Relaxed crystal structures

Cs2RbAg3P2 (R-3m), relaxed in r2SCAN+rVV10:
{"group": "R-3m", "cell": {"a": 6.269, "c": 21.303}, "sites": [["Cs", "6c", 0, 0, 0.4071], ["Rb", "3a", 0, 0, 0], ["Ag", "9d", 0.5, 0, 0.5], ["P", "6c", 0, 0, 0.2437]]}

RbK2Ag3P2 (R-3m), relaxed in r2SCAN+rVV10:
{"group": "R-3m", "cell": {"a": 5.901, "c": 20.834}, "sites": [["Rb", "3a", 0, 0, 0], ["K", "6c", 0, 0, 0.4069], ["Ag", "9d", 0.5, 0, 0.5], ["P", "6c", 0, 0, 0.2514]]}

CsK2Ag3As2 (R-3m), relaxed in r2SCAN+rVV10:
{"group": "R-3m", "cell": {"a": 6.001, "c": 21.67}, "sites": [["Cs", "3a", 0, 0, 0], ["K", "6c", 0, 0, 0.4093], ["Ag", "9d", 0.5, 0, 0.5], ["As", "6c", 0, 0, 0.2529]]}

RbK2Au3P2 (R-3m), relaxed in r2SCAN+rVV10:
{"group": "R-3m", "cell": {"a": 6.089, "c": 19.733}, "sites": [["Rb", "3a", 0, 0, 0], ["K", "6c", 0, 0, 0.4128], ["Au", "9d", 0.5, 0, 0.5], ["P", "6c", 0, 0, 0.2498]]}

Rb3Ag3P2 (R-3m), relaxed in r2SCAN+rVV10:
{"group": "R-3m", "cell": {"a": 6.054, "c": 21.081}, "sites": [["Rb", "3a", 0, 0, 0], ["Rb", "6c", 0, 0, 0.4073], ["Ag", "9d", 0.5, 0, 0.5], ["P", "6c", 0, 0, 0.2481]]}
